Relaxed structures: amorphous SiO2/HfO2 with an oxide layer of 50% Ga and 50% P

Each slab has the added oxide between SiO2 below and HfO2 above. Learned potentials melted, quenched and relaxed it. DFT then relaxed only its middle, for up to 12 steps.

A slab (Ga4Hf24O112P4Si24), relaxed in r2SCAN:
168
Lattice="10.5 0 0 0 10.5 0 0 0 29" pbc="T T F"
O 7.79 6.24 5.066
O 4.939 6.402 5.117
O 10.41 6.859 5.056
O 6.233 4.165 5.291
O 9.533 4.225 5.396
O 2.525 7.428 5.441
O 0.733 9.463 5.427
O 2.498 0.951 5.606
Si 6.339 5.727 5.621
Si 9.263 5.832 5.648
O 10.414 1.648 5.712
O 7.831 2.153 5.688
O 5.089 1.95 5.85
Si 0.988 7.881 5.776
Si 1.001 0.464 6.054
Si 9.294 2.764 6.122
Si 6.422 2.822 6.158
Si 3.802 6.824 6.233
Si 3.625 1.691 6.517
O 2.949 3.075 7.004
O 6.349 5.993 7.228
O 4.55 7.909 7.198
O 3.467 5.588 7.266
O 9.305 6.053 7.272
O 0.857 7.606 7.378
O 1.061 4.887 7.615
O 0.977 0.293 7.659
O 9.174 3.035 7.745
O 6.599 3.22 7.745
O 7.126 8.416 7.702
O 3.947 0.714 7.751
Si 2.572 4.368 7.878
Si 5.906 7.375 7.933
Si 0.24 6.236 8.008
O 9.079 9.995 8.391
O 6.504 0.295 8.496
Si 7.905 3.385 8.722
Si 7.565 9.588 8.721
Si 0.065 10.392 8.898
Si 4.888 0.268 8.986
O 3.054 4.223 9.368
O 5.72 7.164 9.498
O 0.05 6.462 9.575
O 0.807 9.241 9.748
O 4.37 9.338 9.68
O 8.065 2.158 9.77
O 10.474 1.117 9.946
O 7.521 4.535 9.868
O 4.707 1.449 10.047
O 3.257 6.632 10.117
Si 4.393 7.768 10.218
O 7.671 9.381 10.413
Si 9.314 1.889 10.742
Si 3.027 4.876 10.873
Si 0.523 6.322 11.108
O 10.049 3.209 11.297
O 1.493 5.087 11.331
Si 4.422 2.273 11.388
Si 6.883 4.323 11.388
Si 0.885 9.149 11.357
O 3.207 3.279 11.505
O 5.785 3.165 11.587
O 1.215 7.63 11.738
O 4.826 7.779 11.844
Si 8.397 9.898 11.793
O 2.077 10.159 11.844
O 8.609 1 11.893
O 6.317 5.806 11.859
O 9.695 5.871 11.93
O 9.907 9.352 11.976
O 3.91 5.442 12.215
Si 9.569 4.323 12.361
O 4.121 1.054 12.488
O 8 4.022 12.534
P 5.048 6.404 12.539
P 2.934 0.193 13.067
O 7.556 9.533 13.149
O 1.934 1.223 13.699
O 10.436 4.1 13.716
O 5.142 6.504 14.023
O 3.411 9.651 13.976
O 1.358 6.03 14.586
P 7.601 9.209 14.671
O 8.776 8.187 14.84
P 0.83 4.607 14.87
O 1.998 3.626 15.021
O 6.304 8.507 14.999
Ga 2.256 1.873 15.331
O 7.704 10.377 15.668
Ga 2.335 6.845 15.957
Hf 5.282 7.072 16.018
O 10.437 4.618 16.085
O 3.73 5.621 16.164
O 7.058 6.006 16.159
Ga 8.475 7.136 16.311
O 3.479 8.237 16.36
O 2.609 1.036 16.813
O 1.434 6.497 17.528
O 8.545 8.473 17.626
O 5.611 8.611 17.603
O 5.419 0.649 17.673
Hf 3.703 9.961 17.703
O 5.428 3.57 17.805
O 8.998 6.055 17.764
O 9.095 0.524 17.944
O 8.863 3.556 17.924
O 1.957 3.773 17.908
O 5.418 6.083 17.945
Hf 7.216 10.121 17.88
O 1.681 9.301 18.022
Hf 3.764 4.829 18.066
Hf 7.173 4.838 18.133
Hf 0.149 4.853 18.158
Ga 0.13 10.16 18.459
Hf 5.392 2.111 19.238
O 3.554 1.046 19.295
Hf 8.958 2.158 19.324
Hf 1.807 7.604 19.269
O 7.174 1.098 19.38
O 0.411 1.188 19.427
Hf 2.033 2.341 19.372
O 3.451 6.356 19.376
Hf 8.872 7.444 19.386
Hf 5.408 7.534 19.361
O 0.166 6.343 19.637
O 7.2 6.288 19.581
O 3.739 8.867 19.594
O 7.119 8.89 19.747
O 0.145 3.621 19.812
O 3.736 3.587 19.808
O 7.109 3.587 19.795
O 10.451 8.871 19.801
O 1.893 2.471 21.442
O 5.391 2.47 21.442
O 8.891 2.471 21.444
O 1.889 7.721 21.444
O 5.392 7.721 21.446
O 8.891 7.721 21.446
O 1.895 4.996 21.636
O 5.391 4.996 21.639
O 8.892 4.994 21.642
O 1.893 10.246 21.638
O 5.394 10.245 21.638
O 8.891 10.245 21.643
Hf 0.143 3.882 21.927
Hf 3.642 3.882 21.927
Hf 7.141 3.882 21.927
Hf 0.142 9.132 21.93
Hf 3.642 9.133 21.927
Hf 7.142 9.132 21.932
Hf 1.893 1.218 23.025
Hf 5.393 1.217 23.026
Hf 8.892 1.217 23.027
Hf 1.894 6.466 23.026
Hf 5.392 6.467 23.028
Hf 8.893 6.467 23.028
O 0.143 2.508 23.396
O 3.642 2.51 23.399
O 7.138 2.509 23.398
O 0.142 7.757 23.4
O 3.638 7.76 23.397
O 7.141 7.759 23.403
O 0.143 0.069 23.453
O 3.643 0.07 23.452
O 7.141 0.07 23.457
O 0.145 5.317 23.451
O 3.643 5.319 23.454
O 7.14 5.32 23.452

A slab (Ga4Hf24O112P4Si24), relaxed in r2SCAN:
168
Lattice="10.5 0 0 0 10.5 0 0 0 29" pbc="T T F"
O 8.519 3.264 5.23
O 7.074 5.351 5.159
O 4.987 6.878 5.319
O 9.658 9.838 5.351
O 0.181 1.954 5.499
O 0.359 4.674 5.511
O 10.15 7.222 5.522
O 5.812 2.971 5.597
O 3.707 4.437 5.634
O 2.232 6.563 5.589
O 7.643 7.976 5.6
Si 7.146 3.866 5.828
Si 6.57 6.749 5.81
Si 9.993 3.36 5.922
Si 3.713 6.039 5.982
Si 9.18 8.419 6.027
Si 0.732 6.16 6.091
Si 0.029 0.477 6.15
O 3.584 1.677 6.242
Si 4.358 3.107 6.331
O 1.559 10.446 6.359
Si 2.772 0.63 7.201
O 6.54 6.491 7.398
O 9.819 3.483 7.533
O 7.267 3.893 7.452
O 9.779 0.637 7.595
O 3.912 6.239 7.586
O 9.44 8.628 7.645
O 0.684 6.24 7.721
O 3.672 9.899 7.802
O 4.418 3.445 7.901
O 2.139 1.494 8.429
Si 8.556 4.02 8.407
Si 5.299 6.483 8.41
O 8.817 5.601 8.73
Si 9.726 9.904 8.671
O 5.281 8.033 8.945
Si 10.249 6.326 9.103
Si 4.201 9.22 9.228
O 0.713 9.962 9.354
Si 4.325 3.912 9.477
O 5.344 5.24 9.488
O 8.284 2.91 9.607
Si 1.376 0.925 9.729
O 8.675 10.392 9.811
O 9.838 7.779 9.941
O 2.899 4.473 10.024
O 0.079 1.841 10.06
O 4.828 10.448 10.101
O 0.504 5.463 10.21
O 3.112 8.452 10.182
Si 9.008 1.664 10.317
O 4.646 2.578 10.384
O 2.507 0.954 10.841
Si 4.128 1.145 11.01
Si 9.048 8.79 10.95
Si 1.822 5.069 11.1
O 7.57 8.392 11.17
Si 3.28 7.785 11.682
O 8.638 1.433 11.847
O 2.292 6.491 11.77
O 4.779 7.118 11.897
O 9.96 9.633 11.942
O 1.329 3.947 12.146
Ga 6.319 8.103 12.418
O 4.366 0.867 12.573
Si 9.735 0.572 12.736
O 0.606 1.366 12.711
O 3.185 8.968 12.781
O 4.387 4.284 13.025
O 6.914 6.522 13.186
Si 1.109 2.81 13.318
Ga 5.199 5.785 13.327
O 5.743 9.387 13.468
Si 4.251 10.02 13.559
O 9.084 0.25 14.146
O 2.404 2.517 14.138
O 10.215 3.18 14.141
O 9.396 5.479 14.187
O 9.117 8.251 14.185
Ga 8.159 6.731 14.544
Ga 3.937 3.38 14.563
O 5.602 2.506 14.968
O 4.775 6.488 14.992
P 9.766 4.316 15.127
P 9.211 9.496 15.11
O 3.816 10.278 15.074
O 0.042 9.614 15.804
O 0.507 4.654 15.931
O 7.915 9.539 15.885
O 8.569 3.933 15.972
O 7.092 6.686 16.028
O 3.582 4.185 16.117
P 5.572 6.975 16.194
P 5.879 2.327 16.453
O 5.265 8.411 16.501
O 7.092 1.53 16.893
O 4.635 1.676 17.129
Hf 3.92 10.015 17.089
O 6.023 3.731 17.186
O 5.264 6.194 17.517
O 2.36 8.718 17.563
O 2.243 0.685 17.671
O 9.392 0.622 17.812
O 9.319 5.943 17.752
O 2.352 6.017 17.82
O 9.373 8.641 17.875
Hf 0.607 9.805 17.937
Hf 7.7 9.887 17.884
Hf 7.895 4.402 18.042
Hf 3.849 4.505 17.976
Hf 0.651 4.912 17.96
O 5.705 10.236 18.152
O 1.994 3.524 18.476
O 9.71 3.506 18.483
Hf 5.735 1.544 19.245
O 7.362 8.247 19.168
Hf 2.494 1.785 19.323
O 7.408 2.915 19.309
O 4.295 3 19.309
Hf 9.284 7.245 19.281
Hf 2.405 7.397 19.277
Hf 9.2 1.801 19.364
Hf 5.672 7.187 19.407
O 4.154 8.363 19.393
O 0.653 8.443 19.505
O 7.511 5.706 19.636
O 0.601 0.788 19.731
O 4.014 0.549 19.843
O 7.611 0.464 19.762
O 4.095 5.775 19.784
O 0.508 5.871 19.773
O 2.304 1.7 21.43
O 5.809 1.697 21.43
O 9.307 1.7 21.433
O 5.809 6.947 21.427
O 9.31 6.948 21.427
O 2.304 6.951 21.432
O 2.308 4.421 21.627
O 5.807 4.42 21.62
O 9.308 4.42 21.629
O 2.306 9.673 21.629
O 5.808 9.669 21.623
O 9.306 9.671 21.624
Hf 0.555 0.287 21.916
Hf 4.058 0.285 21.912
Hf 7.557 0.287 21.914
Hf 0.558 5.537 21.916
Hf 4.058 5.535 21.911
Hf 7.558 5.535 21.91
Hf 2.307 2.949 23.016
Hf 5.807 2.949 23.013
Hf 9.307 2.949 23.02
Hf 2.306 8.199 23.017
Hf 5.808 8.197 23.013
Hf 9.306 8.198 23.013
O 0.557 1.654 23.391
O 4.057 1.652 23.385
O 7.558 1.654 23.389
O 0.558 4.097 23.443
O 4.058 4.095 23.438
O 7.553 4.097 23.44
O 0.555 6.904 23.39
O 4.059 6.902 23.386
O 7.558 6.903 23.383
O 0.554 9.347 23.441
O 4.058 9.344 23.44
O 7.556 9.345 23.44

A slab (Ga4Hf24O112P4Si24), relaxed in r2SCAN:
168
Lattice="10.5 0 0 0 10.5 0 0 0 29" pbc="T T F"
O 1.726 0.815 5.085
O 8.563 4.352 5.139
O 8.873 7.211 5.219
O 9.904 9.843 5.207
O 4.494 1.259 5.284
O 7.326 1.817 5.409
O 9.898 2.016 5.444
O 2.766 3.223 5.467
Si 0.227 0.651 5.748
O 5.592 3.574 5.691
O 6.58 5.995 5.748
Si 2.967 1.622 5.778
Si 8.563 2.838 5.825
Si 8.208 5.837 5.795
Si 5.797 2.002 5.952
O 1.761 5.754 5.971
Si 9.53 8.482 6.034
Si 2.728 4.519 6.42
Si 5.654 4.928 6.556
O 0.451 7.987 6.588
O 4.114 5.325 6.682
Si 1.43 6.865 7.122
O 8.553 8.902 7.247
O 0.432 0.506 7.363
O 2.876 1.287 7.372
O 8.455 3.114 7.439
O 8.64 5.703 7.366
O 5.712 1.647 7.523
O 2.188 3.916 7.835
O 2.737 7.598 7.753
O 6.353 4.644 8.002
Si 7.969 4.474 8.213
Si 1.719 0.686 8.347
O 0.811 6.047 8.374
Si 8.082 9.222 8.745
O 6.681 10.021 8.665
Si 5.921 0.929 8.929
Si 1.526 4.768 9.025
O 2.112 9.786 8.979
Si 2.716 8.336 9.18
O 1.572 1.64 9.643
O 7.894 7.83 9.61
O 0.363 3.891 9.663
O 8.374 4.336 9.725
O 4.253 8.281 9.667
O 9.148 10.015 9.723
O 4.518 0.725 9.755
O 6.825 1.881 9.867
O 2.614 5.199 10.157
O 1.815 7.656 10.365
Si 0.618 2.57 10.545
O 9.74 1.803 10.763
Si 7.493 7.453 11.14
Si 9.301 0.29 11.155
Si 2.383 6.402 11.241
Si 8.085 4.568 11.282
O 7.162 5.876 11.287
Si 4.553 8.238 11.261
Si 4.231 0.687 11.361
Si 6.916 1.826 11.494
O 6.117 8.218 11.491
O 7.858 0.556 11.857
O 3.765 6.957 11.883
O 4.086 9.652 11.867
O 2.939 1.36 12.039
O 1.062 3.208 11.986
O 7.37 3.297 11.967
O 5.463 1.462 12.08
O 9.452 4.853 12.089
O 10.296 10.22 12.293
O 1.363 5.856 12.37
O 8.405 7.879 12.41
Si 0.432 4.556 12.629
O 5.93 6.643 13.74
Ga 2.846 0.908 13.762
Ga 7.303 7.914 13.866
Ga 10.398 0.043 14.057
O 0.337 4.271 14.224
O 6.65 9.619 14.216
O 7.086 1.683 14.299
O 2.809 9.631 14.304
O 1.175 1.303 14.524
O 3.721 5.616 14.466
P 5.208 5.713 14.687
O 5.973 4.343 14.784
P 7.295 0.283 14.965
O 3.915 1.724 15.123
O 0.503 9.007 15.113
O 8.819 10.457 15.098
O 8.009 7.297 15.454
P 2.048 9.178 15.55
Hf 5.775 2.45 15.699
P 10.48 4.437 15.732
O 8.972 4.611 15.858
O 2.594 7.847 15.99
O 0.836 5.627 16.216
O 5.347 6.22 16.175
O 6.56 0.57 16.289
Hf 2.174 2.159 16.332
O 0.393 3.157 16.441
O 3.141 3.889 16.413
Hf 2.925 5.841 16.451
Hf 7.374 5.676 16.663
Hf 9.529 8.248 16.677
O 2.027 10.258 16.659
O 6.635 3.237 17.356
O 8.873 6.578 17.63
O 8.529 9.464 17.75
O 0.594 8.206 17.843
O 2.547 1.97 18.184
O 3.439 6.079 18.373
O 3.804 9.437 18.441
O 6.681 5.923 18.553
Hf 1.832 9.389 18.843
O 0.107 5.571 19.33
O 5.292 1.317 19.414
Hf 6.789 2.701 19.421
O 0.263 10.487 19.383
Hf 8.785 6.024 19.591
Hf 8.994 9.832 19.616
Hf 3.551 2.537 19.729
O 5.179 3.881 19.736
Hf 5.03 6.045 19.669
Ga 1.758 6.003 19.814
Hf 4.75 9.87 19.998
O 7.893 0.933 20.077
O 7.993 4.214 20.145
O 2.252 7.788 20.136
O 5.232 7.903 20.118
O 2.653 4.365 20.206
O 8.441 7.899 20.204
O 3.001 0.592 20.282
O 1.235 2.564 21.808
O 6.485 2.564 21.814
O 1.233 6.065 21.809
O 6.483 6.066 21.814
O 1.233 9.563 21.809
O 6.482 9.565 21.815
O 3.764 2.565 22.007
O 9.012 2.565 22.011
O 3.762 6.064 22.008
O 9.01 6.067 22.012
O 3.761 9.565 22.008
O 9.01 9.565 22.012
Hf 2.65 0.815 22.292
Hf 7.899 0.816 22.3
Hf 2.651 4.313 22.293
Hf 7.901 4.315 22.298
Hf 2.649 7.814 22.293
Hf 7.897 7.816 22.301
Hf 5.236 2.563 23.398
Hf 10.488 2.564 23.396
Hf 5.234 6.063 23.398
Hf 10.486 6.065 23.395
Hf 5.233 9.564 23.399
Hf 10.486 9.564 23.396
O 1.281 0.815 23.763
O 4.088 0.815 23.821
O 6.53 0.814 23.771
O 9.341 0.816 23.824
O 1.282 4.312 23.763
O 4.09 4.314 23.822
O 6.53 4.314 23.768
O 9.342 4.317 23.823
O 1.281 7.815 23.766
O 4.088 7.814 23.82
O 6.529 7.814 23.773
O 9.341 7.817 23.825

A slab (Ga4Hf24O112P4Si24), relaxed in r2SCAN:
168
Lattice="10.5 0 0 0 10.5 0 0 0 29" pbc="T T F"
O 9.453 1.031 5.063
O 2.692 1.472 5.075
O 0.976 9.902 5.055
O 3.424 9.337 5.248
O 3.265 4.152 5.298
O 4.354 6.725 5.321
O 9.105 8.671 5.262
O 8.498 3.562 5.444
Si 9.963 10.041 5.574
O 0.69 3.065 5.693
O 5.934 4.643 5.733
Si 2.359 10.477 5.67
Si 2.338 2.895 5.825
O 8.193 6.123 5.788
Si 9.647 2.476 5.858
Si 4.397 5.188 5.936
Si 4.208 8.184 6.068
Si 7.524 4.675 6.173
O 5.645 8.907 6.346
Si 8.807 7.499 6.395
O 9.979 10.101 7.197
O 2.252 0.192 7.302
O 10.143 7.243 7.258
O 9.347 2.107 7.421
O 2.799 2.696 7.382
O 3.351 7.867 7.421
O 7.481 0.161 7.548
O 3.961 5.355 7.504
O 7.769 8.031 7.502
Si 6.704 9.219 7.531
O 7.533 4.379 7.759
Si 9.003 0.622 7.978
Si 2.952 1.328 8.247
Si 3.072 6.487 8.257
O 1.5 6.109 8.39
O 4.458 0.77 8.51
Si 0.038 6.805 8.782
O 5.851 9.092 8.912
O 5.393 3.736 9.173
Si 6.988 4.1 9.206
O 9.347 5.986 9.535
O 9.308 0.508 9.566
O 2.278 1.807 9.62
Si 4.805 10.124 9.575
O 3.861 6.159 9.717
O 0.339 7.998 9.857
O 8.083 3.24 9.985
O 3.342 9.5 9.994
Si 4.943 5.018 10.142
O 6.621 5.488 10.11
O 5.5 0.335 10.841
O 0.265 3.278 10.778
Si 1.538 2.237 10.982
Ga 8.27 6.234 11.032
Si 9.779 0.488 11.139
Si 9.172 3.23 11.208
O 0.839 0.847 11.422
O 4.649 4.345 11.548
Si 0.229 8.213 11.475
Si 3.211 9.005 11.549
O 4.516 8.04 11.613
O 7.275 7.61 11.677
O 9.717 9.473 11.709
O 8.956 1.728 11.847
O 1.777 8.393 11.945
O 2.64 2.808 12.015
O 8.787 4.601 12.058
O 10.085 6.931 12.291
Si 5.083 0.316 12.414
Si 5.928 8.047 12.459
O 3.54 10.264 12.533
Si 4.106 3.237 12.614
O 5.028 1.882 12.86
O 6.026 9.617 13.039
O 5.591 6.869 13.498
Hf 9.809 5.576 13.845
O 0.297 3.779 13.899
O 4.166 4.092 13.96
O 7.919 5.903 14.595
O 2.018 1.969 14.761
Ga 4.668 6.694 14.965
P 1.071 3.173 15.115
O 3.028 7.507 15.286
O 8.553 8.137 15.387
O 2.01 4.277 15.621
O 10.42 6.105 15.576
Ga 3.816 3.97 15.717
P 7.687 6.901 15.739
O 10.126 10.019 15.818
O 4.738 10.437 15.909
O 6.206 7.337 15.951
Hf 3.052 0.943 16.204
O 0.075 2.74 16.156
O 2.19 9.599 16.339
O 4.535 5.514 16.382
P 9.04 9.324 16.482
P 2.675 8.203 16.601
O 4.332 2.551 16.702
O 7.7 10.006 16.711
O 8.032 6.363 17.119
Hf 5.815 10.049 17.475
Hf 10.356 6.011 17.61
O 1.658 7.475 17.552
O 3.912 8.216 17.577
O 1.928 1.506 17.792
O 9.323 4.293 17.8
O 9.35 8.486 17.791
O 6.594 1.376 18.039
Hf 5.625 6.339 18.012
O 6.395 4.481 18.118
O 1.326 4.655 18.128
Hf 0.121 2.685 18.266
Ga 5.525 2.843 18.32
O 9.632 0.978 18.389
O 6.35 8.213 18.361
O 4.307 0.18 18.696
O 4.029 6.177 19.232
O 3.991 3.007 19.338
Hf 8.112 4.568 19.45
O 9.361 6.357 19.401
Hf 8.05 7.992 19.438
Hf 2.844 1.127 19.525
Hf 8.074 1.27 19.508
Hf 2.692 4.577 19.546
Hf 2.725 7.928 19.471
O 9.309 2.973 19.872
O 6.847 6.332 19.923
O 1.927 9.759 19.93
O 1.53 2.821 20.004
O 6.798 2.908 20.034
O 1.62 6.432 20.041
O 7.389 9.884 19.968
O 2.832 1.113 21.639
O 8.083 1.112 21.641
O 2.832 4.606 21.637
O 8.081 4.609 21.642
O 2.83 8.111 21.634
O 8.079 8.11 21.64
O 0.304 1.115 21.835
O 5.554 1.107 21.829
O 0.302 4.611 21.833
O 5.553 4.604 21.834
O 0.302 8.111 21.835
O 5.552 8.106 21.831
Hf 1.421 2.863 22.123
Hf 6.671 2.857 22.122
Hf 1.416 6.36 22.119
Hf 6.667 6.356 22.122
Hf 1.418 9.863 22.121
Hf 6.669 9.858 22.122
Hf 4.086 1.106 23.223
Hf 9.335 1.112 23.226
Hf 4.083 4.604 23.223
Hf 9.334 4.609 23.226
Hf 4.081 8.106 23.22
Hf 9.331 8.109 23.225
O 2.791 2.861 23.598
O 5.233 2.853 23.648
O 8.04 2.86 23.599
O 2.787 6.361 23.59
O 5.228 6.354 23.646
O 8.036 6.363 23.597
O 10.479 6.359 23.648
O 2.788 9.858 23.594
O 5.23 9.857 23.644
O 8.037 9.86 23.597
O 10.479 9.862 23.646
O 10.483 2.863 23.652

A slab (Ga4Hf24O112P4Si24), relaxed in r2SCAN:
168
Lattice="10.5 0 0 0 10.5 0 0 0 30" pbc="T T F"
O 9.097 1.572 5.459
O 8.231 4.339 5.548
O 7.171 6.848 5.549
O 8.261 9.441 5.605
O 0.413 10.182 5.848
Si 9.341 0.075 6.11
O 5.529 4.785 6.22
Si 7.1 5.345 6.23
Si 7.196 8.347 6.237
O 3.192 10.084 6.2
Si 8.939 3.014 6.251
O 5.653 8.899 6.255
O 5.599 0.946 6.434
O 2.897 3.779 6.673
O 10.487 3.394 6.762
Si 4.717 10.113 6.82
Si 1.708 10.411 6.832
O 1.726 1.472 7.271
O 7.702 2.66 7.275
Si 1.526 3.075 7.336
Si 4.393 4.19 7.278
Si 6.295 1.896 7.572
O 9.164 0.213 7.728
O 7.541 5.536 7.789
O 7.702 8.119 7.767
O 5.116 2.912 7.974
O 1.435 9.415 8.088
O 4.487 10.1 8.429
O 4.138 5.215 8.511
Si 7.386 6.855 8.733
O 6.744 0.899 8.763
O 1.603 3.578 8.869
Si 8.28 0.438 9.049
O 5.848 6.997 9.232
Si 1.441 9.46 9.689
O 9.088 1.606 9.841
Si 4.899 5.813 9.836
O 8.363 6.779 10.005
Si 4.269 9.951 10.018
O 8.119 9.71 10.085
O 0.949 0.43 10.2
O 2.916 9.101 10.221
O 0.489 8.329 10.329
Si 1.715 3.723 10.454
O 5.783 4.757 10.7
O 5.532 9.262 10.707
O 3.957 0.829 10.773
Si 10.366 1.473 10.794
O 1.573 5.265 10.848
O 3.874 6.442 10.898
O 3.135 3.163 11.01
O 0.496 2.897 11.104
Si 7.004 9.55 11.273
Si 8.306 6.913 11.629
Si 3.636 1.911 11.913
Si 2.656 5.96 11.855
Si 0.568 7.917 11.892
O 6.966 0.399 12.142
O 7.184 3.08 12.093
O 7.463 8.231 12.069
Si 6.484 4.559 12.18
O 9.79 7.045 12.241
O 9.849 0.94 12.255
O 7.694 5.613 12.288
O 1.941 7.302 12.395
O 0.568 9.331 12.728
O 4.974 2.026 12.811
Si 6.598 1.793 12.862
O 2.47 1.644 13.024
O 2.937 4.979 13.057
P 10.225 10.433 13.35
O 5.608 4.744 13.511
O 8.956 9.935 13.955
O 0.6 0.594 14.409
O 7.141 1.745 14.391
Ga 4.023 4.559 14.412
Si 2.137 1.212 14.565
O 3.203 10.479 14.824
O 4.804 8.602 15.307
O 4.359 3.083 15.518
O 5.514 0.443 15.757
O 1.916 2.206 15.766
Ga 5.995 2.258 15.773
O 2.76 5.044 15.797
P 4.323 9.973 15.786
Hf 8.226 10.384 15.841
O 6.978 5.858 16.123
O 1.395 7.985 16.302
O 8.935 4.113 16.409
O 7.262 8.901 16.484
O 9.971 9.564 16.501
Hf 5.947 7.507 16.703
Ga 2.889 3.41 16.768
O 8.257 1.419 16.948
O 6.562 3.524 16.935
P 7.595 4.651 16.863
Ga 2.38 6.501 16.867
O 9.617 7.071 16.921
P 0.072 8.28 17.052
O 3.757 9.87 17.182
O 4.146 6.774 17.314
Hf 9.382 2.633 18.112
O 7.837 5.107 18.346
O 0.198 1.317 18.536
O 2.586 3.591 18.515
O 1.519 6.187 18.462
O 5.908 0.772 18.633
O 0.27 8.364 18.595
O 5.976 7.954 18.676
Hf 9.79 6.174 18.784
O 10.353 4.279 18.859
O 5.232 4.707 18.985
Hf 4.404 10.101 19.134
Hf 4.452 6.468 19.393
O 8.097 2.683 19.64
O 3.364 8.361 19.557
O 3.074 0.85 19.672
Hf 1.631 4.499 20.015
O 8.468 6.834 20.044
O 8.181 9.92 20.134
Hf 1.236 0.972 20.19
Hf 6.997 1.031 20.233
Hf 6.707 4.366 20.172
Hf 1.605 7.834 20.26
Hf 7.207 8.25 20.364
O 2.954 6.013 20.571
O 0.385 6.206 20.67
O 5.817 2.724 20.82
O 0.749 2.802 20.818
O 5.909 6.328 20.801
O 0.73 9.633 20.79
O 5.622 9.774 20.78
O 1.703 0.988 22.41
O 6.955 0.996 22.417
O 1.705 4.492 22.411
O 6.955 4.486 22.417
O 1.705 7.99 22.415
O 6.954 7.99 22.416
O 4.427 0.991 22.606
O 9.676 0.99 22.605
O 4.428 4.489 22.609
O 9.678 4.491 22.608
O 4.428 7.989 22.61
O 9.676 7.991 22.609
Hf 0.292 2.741 22.892
Hf 5.545 2.74 22.902
Hf 0.293 6.241 22.898
Hf 5.542 6.239 22.899
Hf 0.292 9.74 22.896
Hf 5.542 9.742 22.897
Hf 2.956 0.989 23.995
Hf 8.208 0.99 24
Hf 2.955 4.488 23.998
Hf 8.208 4.489 24.001
Hf 2.957 7.989 23.999
Hf 8.207 7.99 24
O 1.662 2.741 24.365
O 4.103 2.738 24.424
O 6.913 2.743 24.38
O 9.356 2.739 24.421
O 1.662 6.24 24.372
O 4.103 6.238 24.424
O 6.913 6.241 24.372
O 9.354 6.24 24.423
O 1.662 9.744 24.37
O 4.103 9.739 24.421
O 6.912 9.744 24.37
O 9.354 9.74 24.424
